Relaxed structures from a DFT study of interstitial Cu at the intrinsic stacking fault on (111) in BN (F-43m)

They can include metastable forms and reference structures, such as a clean host or a free molecule. Learned potentials proposed many of the starting structures, and made any amorphous part.

A guest at one site (B132CuN132, charge +1), relaxed in r2SCAN:
265
Lattice="7.6573 -4.4209 0 0 8.8419 0 0 0 22.9619" pbc="T T T"
N 3.828 -2.21 1.546
N 6.381 -2.21 1.545
N 0 0 1.545
N 2.552 0 1.545
N 5.105 0 1.545
N 1.276 2.21 1.546
N 3.829 2.211 1.546
N 6.381 2.211 1.545
N 0 4.421 1.546
N 2.552 4.421 1.546
N 5.105 4.421 1.546
N 1.276 6.632 1.546
B 5.105 -2.947 2.066
B 1.276 -0.736 2.066
B 3.828 -0.737 2.066
B 6.381 -0.737 2.066
B 0 1.474 2.066
B 2.552 1.474 2.066
B 5.105 1.474 2.066
B 1.276 3.684 2.066
B 3.828 3.684 2.066
B 6.381 3.684 2.066
B 0 5.895 2.066
B 2.552 5.895 2.066
N 5.105 -2.947 3.626
N 1.276 -0.736 3.626
N 3.828 -0.737 3.626
N 6.381 -0.737 3.626
N 0 1.474 3.626
N 2.552 1.474 3.626
N 5.104 1.474 3.626
N 1.276 3.684 3.626
N 3.828 3.684 3.626
N 6.381 3.684 3.626
N 0 5.895 3.626
N 2.552 5.895 3.626
B 6.381 -3.684 4.145
B 2.552 -1.473 4.144
B 5.105 -1.474 4.144
B 1.276 0.737 4.145
B 3.828 0.737 4.144
B 6.381 0.737 4.144
B 0 2.947 4.144
B 2.552 2.947 4.144
B 5.105 2.948 4.144
B 1.276 5.158 4.144
B 3.829 5.158 4.144
B 0 7.369 4.145
N 6.381 -3.684 5.708
N 2.552 -1.474 5.708
N 5.105 -1.474 5.707
N 1.276 0.737 5.708
N 3.828 0.737 5.707
N 6.381 0.738 5.707
N 0 2.948 5.708
N 2.552 2.947 5.707
N 5.104 2.948 5.708
N 1.276 5.158 5.707
N 3.829 5.158 5.707
N 0 7.369 5.708
B 3.829 -2.21 6.222
B 6.381 -2.21 6.224
B 0 0 6.225
B 2.552 0 6.224
B 5.104 0 6.221
B 1.276 2.211 6.223
B 3.828 2.21 6.222
B 6.381 2.211 6.224
B 0 4.422 6.222
B 2.552 4.421 6.221
B 5.105 4.421 6.223
B 1.276 6.632 6.223
N 3.829 -2.211 7.789
N 6.382 -2.21 7.791
N 0 0 7.793
N 2.551 -0.001 7.791
N 5.104 0 7.786
N 1.276 2.211 7.791
N 3.827 2.21 7.789
N 6.38 2.212 7.791
N -0.001 4.422 7.789
N 2.552 4.421 7.785
N 5.104 4.421 7.791
N 1.276 6.631 7.791
B 5.105 -2.947 8.303
B 3.83 -0.737 8.3
B 6.38 -0.735 8.3
B 0.001 1.474 8.306
B 2.552 1.473 8.303
B 5.104 1.472 8.3
B 7.656 1.475 8.303
B 1.277 3.686 8.3
B 3.826 3.684 8.3
B 6.38 3.686 8.306
B 2.553 5.893 8.3
B 1.275 8.104 8.306
N 5.106 -2.946 9.875
N 3.832 -0.737 9.868
N 6.379 -0.733 9.868
N 0.004 1.476 9.879
N 2.552 1.472 9.875
N 5.102 1.471 9.868
N 7.655 1.475 9.875
N 1.277 3.689 9.866
N 3.823 3.683 9.866
N 6.377 3.687 9.879
N 2.556 5.891 9.866
N 1.276 8.1 9.879
B 6.384 -3.675 10.394
B 5.106 -1.472 10.388
B 1.282 0.73 10.394
B 3.829 0.735 10.388
B 6.378 0.738 10.388
B 2.547 2.948 10.387
B 5.091 2.942 10.379
B 7.647 2.945 10.394
B 0.001 2.963 10.379
B 1.279 5.162 10.387
B 3.83 5.154 10.387
B 2.564 7.359 10.379
N 5.068 2.934 11.95
N 0.006 2.985 11.95
N 2.582 7.344 11.95
N 6.383 -3.658 11.988
N 5.107 -1.469 11.977
N 1.297 0.722 11.988
N 3.831 0.732 11.977
N 6.375 0.737 11.977
N 2.541 2.948 11.975
N 7.633 2.936 11.988
N 3.833 5.148 11.975
N 1.282 5.167 11.975
B 5.1 -2.936 12.492
B 3.838 -0.738 12.5
B 6.377 -0.728 12.5
B 2.564 1.472 12.492
B 5.099 1.467 12.5
B 7.649 1.464 12.492
B 0.056 1.553 12.472
B 1.279 3.707 12.496
B 3.807 3.676 12.497
B 6.284 3.693 12.472
B 2.57 5.88 12.496
B 1.317 8.017 12.472
N 0.19 1.733 14.022
N 6.061 3.72 14.022
N 1.405 7.811 14.022
N 5.049 -2.896 14.087
N 3.85 -0.734 14.09
N 6.367 -0.719 14.09
Cu 0 0 14.149
N 7.641 1.4 14.087
N 2.624 1.497 14.087
N 5.096 1.454 14.09
N 1.291 3.732 14.095
N 3.78 3.674 14.095
N 2.586 5.858 14.095
B 2.643 -1.518 14.631
B 5.105 -1.448 14.622
B 7.65 -1.372 14.631
B 3.85 0.724 14.622
B 6.358 0.725 14.622
B 5.02 2.891 14.631
B 2.551 2.993 14.623
B 1.315 5.136 14.623
B 3.789 5.135 14.623
B 1.387 1.094 14.708
B 6.016 5.076 14.708
B 0.254 7.094 14.708
N 2.572 -1.478 16.193
N 5.105 -1.469 16.185
N 7.651 -1.454 16.193
N 3.832 0.734 16.185
N 6.376 0.736 16.185
N 1.291 0.784 16.191
N 5.091 2.932 16.193
N 2.55 2.958 16.193
N 6.333 5.148 16.191
N 1.286 5.155 16.193
N 3.821 5.151 16.193
N 0.033 7.332 16.191
B 3.837 -2.211 16.723
B 6.37 -2.196 16.711
B 0 0 16.694
B 2.57 0.003 16.711
B 5.105 0 16.718
B 7.653 0.008 16.723
B 3.823 2.204 16.723
B 6.374 2.194 16.711
B 1.274 2.251 16.743
B 2.552 4.421 16.726
B 5.07 4.399 16.743
B 1.312 6.613 16.743
N 0 0 18.246
N 3.833 -2.212 18.273
N 6.379 -2.211 18.264
N 2.552 0.002 18.264
N 5.105 0 18.269
N 7.656 0.005 18.273
N 1.274 2.221 18.278
N 3.824 2.207 18.273
N 6.382 2.21 18.264
N 2.552 4.421 18.277
N 5.097 4.414 18.278
N 1.286 6.628 18.278
B 7.655 -2.944 18.791
B 1.28 -0.736 18.791
B 3.83 -0.737 18.796
B 6.38 -0.735 18.796
B 2.552 1.475 18.799
B 5.103 1.472 18.796
B 1.274 3.691 18.806
B 3.823 3.68 18.806
B 6.379 3.681 18.791
B 0.001 5.895 18.799
B 2.559 5.893 18.806
B 5.104 5.894 18.799
N 5.105 -2.948 20.349
N 7.656 -2.949 20.344
N 1.275 -0.735 20.344
N 3.828 -0.736 20.348
N 6.38 -0.737 20.348
N 2.551 1.473 20.349
N 5.105 1.474 20.348
N 6.383 3.684 20.344
N 0 5.896 20.349
N 1.275 3.686 20.353
N 3.827 3.682 20.353
N 2.554 5.895 20.353
B 6.381 -3.684 20.872
B 2.552 -1.473 20.873
B 5.105 -1.473 20.874
B 7.656 -1.474 20.873
B 1.275 0.737 20.872
B 3.828 0.737 20.874
B 6.381 0.737 20.874
B 2.551 2.947 20.877
B 5.105 2.947 20.873
B 1.276 5.159 20.877
B 3.829 5.157 20.877
B 0 7.369 20.872
N 6.381 -3.684 22.426
N 2.552 -1.473 22.427
N 5.104 -1.473 22.427
N 7.656 -1.474 22.427
N 1.275 0.737 22.426
N 3.828 0.737 22.427
N 6.381 0.737 22.427
N 2.552 2.947 22.429
N 5.105 2.947 22.427
N 1.276 5.159 22.429
N 3.829 5.158 22.429
N 0 7.369 22.426
B 3.828 -2.21 22.951
B 6.381 -2.211 22.95
B 0 0 22.95
B 2.552 0.001 22.95
B 5.105 0 22.951
B 1.275 2.21 22.951
B 3.829 2.211 22.951
B 6.381 2.211 22.95
B -0.001 4.421 22.951
B 2.552 4.421 22.952
B 5.105 4.421 22.951
B 1.276 6.632 22.951

A guest at one site (B132CuN132, charge +1), relaxed in r2SCAN:
265
Lattice="7.6573 -4.4209 0 0 8.8419 0 0 0 22.9619" pbc="T T T"
B 2.644 -0.042 0.045
B 5.138 -0.018 0.01
B 1.363 2.227 0.007
B 3.849 2.197 0.003
B 6.358 2.164 0.014
B 0.009 4.405 0.001
B 2.555 4.426 0.003
B 1.287 6.614 0.02
B 3.838 6.61 0.011
B 6.35 -2.222 0.091
B 5.028 4.383 0.055
B 7.415 4.238 0.254
N 6.382 -2.202 1.62
N 2.578 -0.028 1.588
N 5.116 -0.018 1.574
N 1.288 2.192 1.563
N 3.829 2.191 1.568
N 6.373 2.188 1.577
N 0.004 4.405 1.564
N 2.548 4.407 1.569
N 5.063 4.383 1.623
N 1.282 6.614 1.572
N 3.836 6.611 1.574
N 0.014 8.807 1.661
B 3.845 -0.759 2.11
B 6.386 -0.741 2.119
B 0.006 1.474 2.12
B 2.562 1.452 2.099
B 5.1 1.451 2.102
B 1.278 3.671 2.094
B 3.809 3.66 2.122
B 0.003 5.875 2.097
B 2.558 5.875 2.099
B 5.096 5.876 2.124
B 1.302 8.074 2.126
B 6.341 3.646 2.154
N 3.837 -0.755 3.659
N 6.385 -0.742 3.665
N 0.005 1.463 3.662
N 2.554 1.457 3.653
N 5.103 1.459 3.656
N 1.276 3.67 3.65
N 3.817 3.663 3.668
N 6.372 3.662 3.677
N 0.002 5.881 3.651
N 2.555 5.879 3.653
N 5.104 5.88 3.667
N 1.287 8.085 3.666
B 5.108 -1.485 4.187
B 1.282 0.723 4.183
B 3.83 0.721 4.18
B 6.382 0.726 4.183
B 0.002 2.939 4.184
B 2.548 2.931 4.184
B 5.094 2.928 4.192
B 1.278 5.144 4.176
B 3.826 5.142 4.185
B 6.38 5.146 4.188
B 0.004 7.35 4.186
B 2.56 7.351 4.185
N 5.107 -1.483 5.735
N 1.278 0.726 5.733
N 3.829 0.726 5.732
N 6.382 0.73 5.733
N 0.002 2.939 5.733
N 2.549 2.935 5.734
N 5.102 2.935 5.737
N 1.277 5.148 5.729
N 3.828 5.147 5.734
N 6.382 5.148 5.734
N 0.002 7.357 5.733
N 2.556 7.356 5.734
B 6.383 -2.218 6.255
B 2.554 -0.01 6.254
B 5.106 -0.008 6.254
B 1.276 2.201 6.255
B 3.826 2.2 6.256
B 6.381 2.201 6.256
B 0.001 4.413 6.253
B 2.552 4.411 6.254
B 5.104 4.411 6.255
B 1.278 6.621 6.254
B 3.83 6.622 6.256
B 0.002 8.832 6.254
N 6.382 -2.216 7.807
N 2.553 -0.006 7.807
N 5.106 -0.005 7.807
N 1.276 2.205 7.807
N 3.828 2.204 7.808
N 6.382 2.205 7.807
N 0.001 4.416 7.806
N 2.552 4.415 7.806
N 5.105 4.416 7.807
N 1.277 6.626 7.806
N 3.83 6.626 7.808
N 0.001 8.836 7.806
B 3.829 -0.741 8.325
B 6.382 -0.741 8.325
B 0.001 1.469 8.326
B 2.552 1.469 8.326
B 5.105 1.47 8.326
B 1.276 3.68 8.325
B 3.829 3.68 8.325
B 6.382 3.68 8.325
B 0.001 5.89 8.325
B 2.553 5.89 8.325
B 5.106 5.89 8.326
B 1.277 8.101 8.325
N 5.105 -2.948 9.881
N 1.277 -0.737 9.88
N 3.829 -0.737 9.88
N 6.382 -0.737 9.88
N 0 1.473 9.881
N 2.553 1.473 9.881
N 5.105 1.473 9.88
N 1.277 3.684 9.88
N 3.829 3.684 9.88
N 6.382 3.684 9.88
N 0.001 5.894 9.88
N 2.553 5.894 9.88
B 6.382 -3.683 10.402
B 2.553 -1.473 10.401
B 5.105 -1.473 10.401
B 1.277 0.738 10.401
B 3.829 0.738 10.401
B 6.382 0.738 10.401
B 0.001 2.948 10.401
B 2.553 2.948 10.401
B 5.105 2.948 10.401
B 1.277 5.159 10.401
B 3.829 5.159 10.401
B 0.001 7.369 10.401
N 6.382 -3.679 11.972
N 2.552 -1.469 11.971
N 5.105 -1.468 11.972
N 1.277 0.742 11.972
N 3.829 0.742 11.971
N 6.382 0.742 11.972
N 0.001 2.953 11.972
N 2.553 2.953 11.972
N 5.105 2.952 11.972
N 1.277 5.163 11.972
N 3.829 5.163 11.972
N 0 7.373 11.972
B 5.105 -2.941 12.493
B 1.276 -0.731 12.493
B 3.827 -0.73 12.492
B 6.381 -0.73 12.493
B 0.001 1.48 12.494
B 2.553 1.48 12.493
B 5.105 1.48 12.494
B 1.277 3.691 12.494
B 3.83 3.691 12.493
B 6.382 3.69 12.493
B 0.001 5.9 12.494
B 2.552 5.901 12.494
N 5.104 -2.936 14.066
N 1.276 -0.727 14.066
N 3.825 -0.725 14.064
N 6.381 -0.726 14.065
N 0.001 1.485 14.067
N 2.554 1.485 14.067
N 5.105 1.483 14.068
N 1.278 3.696 14.067
N 3.831 3.695 14.066
N 6.382 3.693 14.066
N 0.001 5.903 14.068
N 2.552 5.906 14.068
B 6.382 -3.673 14.579
B 2.55 -1.461 14.581
B 5.1 -1.459 14.576
B 1.278 0.749 14.58
B 3.828 0.749 14.582
B 6.381 0.746 14.582
B 0.002 2.961 14.58
B 2.556 2.961 14.58
B 5.107 2.958 14.58
B 1.277 5.169 14.585
B 3.828 5.17 14.581
B 0.001 7.377 14.581
N 6.381 -3.669 16.14
N 2.548 -1.457 16.147
N 5.094 -1.453 16.134
N 6.381 0.748 16.148
N 1.28 0.752 16.144
N 3.829 0.754 16.149
N 0.002 2.966 16.141
N 2.559 2.966 16.143
N 5.108 2.961 16.145
N 3.827 5.175 16.146
N 0.002 7.378 16.145
N 1.277 5.173 16.154
B 3.82 -2.19 16.65
B 6.369 -2.183 16.633
B 0.005 0.01 16.647
B 1.287 2.232 16.647
B 5.104 4.436 16.648
B 2.555 0.016 16.659
B 5.101 0.018 16.658
B 3.835 2.229 16.657
B 6.384 2.219 16.653
B 0.001 4.437 16.663
B 2.554 4.437 16.663
B 1.276 6.645 16.663
N 3.813 -2.186 18.222
N 6.357 -2.173 18.173
N 0.009 0.01 18.213
N 2.56 0.019 18.237
N 5.101 0.022 18.234
N 1.294 2.236 18.206
N 3.84 2.232 18.228
N 6.385 2.218 18.222
N 0.001 4.44 18.24
N 2.555 4.439 18.238
N 5.102 4.44 18.217
N 1.278 6.649 18.243
B 0.005 1.512 18.646
B 5.075 -2.91 18.687
B 1.293 -0.719 18.744
B 6.372 -0.708 18.738
B 2.572 1.496 18.728
B 5.111 1.492 18.749
B 1.281 3.702 18.748
B 3.829 3.702 18.749
B 6.384 3.68 18.698
B 3.833 -0.718 18.754
B 0.005 5.912 18.755
B 2.549 5.907 18.756
N 7.497 -2.799 20.103
N 1.339 -0.747 20.339
N 3.847 -0.728 20.342
N 6.363 -0.686 20.326
N 2.627 1.508 20.297
N 5.129 1.499 20.333
N 1.275 3.694 20.326
N 3.831 3.7 20.33
N 6.365 3.696 20.269
N 0.006 5.922 20.342
N 2.553 5.89 20.338
N 5.034 5.928 20.296
B 6.27 5.21 20.441
B 7.62 -1.417 20.796
B 5.111 -1.452 20.865
B 1.658 0.632 20.912
B 3.904 0.743 20.868
B 6.387 0.762 20.862
B 2.564 2.972 20.861
B 5.096 2.962 20.856
B 1.277 5.166 20.865
B 3.808 5.155 20.862
B 2.593 7.336 20.874
B 0.009 7.38 20.862
Cu 7.634 -3.655 21.641
N 5.116 -1.494 22.443
N 3.9 0.719 22.443
N 6.397 0.716 22.436
N 1.57 0.787 22.431
N 0.008 2.914 22.425
N 5.104 2.934 22.435
N 2.585 2.975 22.43
N 1.276 5.151 22.435
N 3.815 5.152 22.439
N 2.571 7.346 22.445
N 7.632 2.915 22.475
N 6.268 5.11 22.744

A guest at one site (B132CuN132, charge +1), relaxed in r2SCAN:
265
Lattice="7.6573 -4.4209 0 0 8.8419 0 0 0 22.9619" pbc="T T T"
B 7.276 4.317 0.034
Cu 1.3 0.029 0.763
N 1.269 2.178 1.547
N 6.349 -2.182 1.552
N 5.119 -0.005 1.561
N 3.818 2.191 1.565
N 6.363 2.188 1.567
N 0.001 4.415 1.557
N 2.538 4.401 1.558
N 5.034 4.404 1.565
N 7.364 4.472 1.553
N 1.302 6.6 1.597
N 3.83 6.619 1.557
N 2.666 -0.047 1.866
B 7.572 -2.93 2.091
B 3.906 -0.775 2.139
B 6.379 -0.731 2.087
B 5.096 1.453 2.095
B 7.647 1.457 2.104
B 6.291 3.643 2.128
B 1.267 3.669 2.085
B 3.796 3.667 2.094
B 2.576 5.849 2.098
B 5.085 5.882 2.087
B 2.584 1.462 2.175
B 1.52 7.923 2.338
N 7.646 -2.965 3.647
N 1.273 3.669 3.648
N 3.871 -0.774 3.707
N 6.386 -0.75 3.653
N 2.552 1.482 3.704
N 5.098 1.454 3.658
N 7.652 1.457 3.656
N 3.818 3.667 3.658
N 6.356 3.656 3.672
N 2.561 5.873 3.661
N 5.105 5.876 3.652
N 1.263 8.071 3.745
B 5.125 -1.497 4.206
B 7.656 -1.486 4.178
B 1.271 0.738 4.204
B 3.838 0.719 4.208
B 6.376 0.718 4.183
B 2.548 2.944 4.203
B 5.089 2.926 4.194
B 7.632 2.917 4.21
B 1.274 5.139 4.181
B 3.834 5.136 4.186
B 6.372 5.137 4.183
B 2.593 7.33 4.238
N 1.272 0.727 5.746
N 6.379 0.722 5.737
N 0.001 2.934 5.734
N 2.549 2.943 5.749
N 5.097 2.93 5.743
N 1.275 5.145 5.735
N 3.831 5.143 5.74
N 6.38 5.142 5.737
N 5.117 -1.494 5.752
N 3.831 0.723 5.751
N 7.647 2.927 5.75
N 2.562 7.347 5.761
B 6.386 -2.226 6.267
B 2.554 -0.011 6.272
B 5.108 -0.016 6.269
B 7.656 -0.013 6.26
B 1.274 2.203 6.268
B 3.826 2.2 6.271
B 6.374 2.194 6.269
B 2.552 4.411 6.267
B 5.104 4.406 6.264
B 7.652 4.408 6.267
B 1.273 6.614 6.27
B 3.84 6.613 6.276
N 6.385 -2.222 7.818
N 2.552 -0.009 7.818
N 5.106 -0.01 7.818
N 1.275 2.203 7.817
N 3.827 2.202 7.819
N 6.378 2.199 7.818
N 0 4.411 7.813
N 2.552 4.414 7.817
N 5.105 4.411 7.816
N 7.656 4.411 7.817
N 1.275 6.62 7.817
N 3.832 6.62 7.821
B 3.83 -0.746 8.339
B 6.382 -0.746 8.337
B 0.001 1.465 8.339
B 2.551 1.467 8.339
B 5.104 1.465 8.34
B 7.656 1.464 8.337
B 1.276 3.677 8.337
B 3.828 3.677 8.338
B 6.38 3.675 8.338
B 2.553 5.886 8.34
B 5.108 5.885 8.34
B 1.275 8.096 8.338
N 3.829 -0.741 9.89
N 6.382 -0.742 9.89
N 0.001 1.469 9.891
N 2.552 1.469 9.891
N 5.104 1.469 9.891
N 1.276 3.68 9.89
N 3.829 3.68 9.89
N 6.381 3.679 9.89
N 0 5.889 9.889
N 2.552 5.89 9.891
N 5.106 5.889 9.891
N 1.276 8.1 9.89
B 5.106 -1.477 10.414
B 1.276 0.733 10.414
B 3.828 0.734 10.414
B 6.381 0.733 10.414
B 0 2.944 10.414
B 2.552 2.944 10.413
B 5.105 2.944 10.414
B 1.276 5.154 10.413
B 3.829 5.154 10.414
B 6.382 5.154 10.414
B 0 7.364 10.413
B 2.552 7.365 10.414
N 6.381 -3.683 11.981
N 2.552 -1.473 11.981
N 5.105 -1.473 11.981
N 1.276 0.738 11.981
N 3.829 0.738 11.981
N 6.381 0.738 11.981
N 0 2.948 11.981
N 2.552 2.948 11.981
N 5.105 2.948 11.981
N 1.276 5.159 11.981
N 3.829 5.159 11.981
N 0 7.369 11.981
B 5.105 -2.945 12.505
B 1.276 -0.735 12.505
B 3.829 -0.735 12.505
B 6.381 -0.735 12.505
B 0 1.476 12.505
B 2.553 1.476 12.505
B 5.105 1.476 12.505
B 1.276 3.686 12.505
B 3.829 3.686 12.505
B 6.382 3.686 12.505
B 0 5.896 12.505
B 2.552 5.896 12.505
N 5.105 -2.941 14.075
N 1.276 -0.731 14.075
N 3.828 -0.731 14.075
N 6.381 -0.73 14.075
N 0 1.48 14.075
N 2.553 1.48 14.075
N 5.106 1.48 14.075
N 1.276 3.69 14.075
N 3.829 3.69 14.075
N 6.382 3.691 14.074
N 0 5.901 14.075
N 2.552 5.9 14.075
B 6.381 -3.676 14.592
B 2.552 -1.467 14.591
B 5.104 -1.466 14.591
B 1.276 0.744 14.592
B 3.829 0.744 14.591
B 6.382 0.744 14.592
B 0 2.955 14.592
B 2.553 2.955 14.591
B 5.107 2.955 14.591
B 1.276 5.164 14.592
B 3.829 5.165 14.592
B 0.001 7.376 14.591
N 6.38 -3.672 16.153
N 2.552 -1.464 16.152
N 5.103 -1.462 16.152
N 7.656 -1.461 16.153
N 1.276 0.748 16.152
N 3.83 0.748 16.151
N 6.382 0.749 16.154
N 2.554 2.959 16.151
N 5.109 2.96 16.15
N 1.276 5.167 16.154
N 3.829 5.168 16.154
N 0.001 7.379 16.152
B 7.656 -4.408 16.663
B 3.827 -2.199 16.663
B 6.378 -2.196 16.663
B 2.553 0.012 16.662
B 5.106 0.013 16.664
B 1.275 2.225 16.663
B 3.834 2.226 16.659
B 6.384 2.224 16.664
B 0 4.433 16.668
B 2.553 4.431 16.665
B 5.106 4.434 16.665
B 1.276 6.641 16.664
N 7.654 -4.405 18.228
N 3.826 -2.196 18.229
N 6.375 -2.191 18.227
N 2.553 0.015 18.224
N 5.107 0.018 18.23
N 1.275 2.23 18.225
N 3.84 2.232 18.218
N 6.386 2.228 18.232
N -0.001 4.437 18.238
N 2.553 4.433 18.233
N 5.105 4.439 18.233
N 1.275 6.642 18.229
B 5.1 -2.928 18.741
B 7.647 -2.925 18.73
B 1.272 -0.726 18.731
B 3.83 -0.721 18.732
B 6.38 -0.72 18.746
B 2.565 1.502 18.717
B 5.115 1.495 18.733
B 1.276 3.7 18.747
B 3.833 3.702 18.742
B 6.379 3.701 18.743
B 0.001 5.909 18.747
B 2.551 5.904 18.737
N 5.094 -2.925 20.312
N 7.64 -2.921 20.29
N 1.268 -0.726 20.297
N 3.832 -0.717 20.301
N 6.379 -0.718 20.322
N 2.577 1.512 20.256
N 5.121 1.499 20.306
N 7.656 1.492 20.327
N 1.276 3.704 20.324
N 3.833 3.707 20.318
N 6.374 3.704 20.321
N 2.549 5.903 20.306
B 1.271 0.776 20.73
B 6.362 -3.661 20.812
B 5.105 -1.455 20.833
B 7.653 -1.455 20.832
B 6.385 0.75 20.84
B 3.859 0.775 20.77
B 2.562 2.977 20.822
B 5.101 2.967 20.838
B 7.641 2.966 20.828
B 1.272 5.176 20.839
B 3.823 5.177 20.833
B 2.551 7.365 20.782
N 1.437 0.886 22.187
N 2.569 -1.461 22.353
N 5.103 -1.457 22.414
N 6.381 0.733 22.422
N 3.9 0.771 22.38
N 7.595 2.938 22.423
N 0.002 2.958 22.41
N 2.571 2.999 22.41
N 5.087 2.957 22.426
N 1.27 5.185 22.426
N 3.805 5.183 22.417
N 6.307 5.193 22.381
B 2.664 0.053 22.525
B 3.838 -2.195 22.94
B 6.37 -2.185 22.945
B 5.126 -0.002 22.946
B 3.823 2.232 22.949
B 1.314 2.268 22.88
B -0.001 4.43 22.949
B 2.547 4.447 22.946
B 1.268 6.644 22.946
B 6.341 2.179 22.958
B 5.03 4.427 22.952
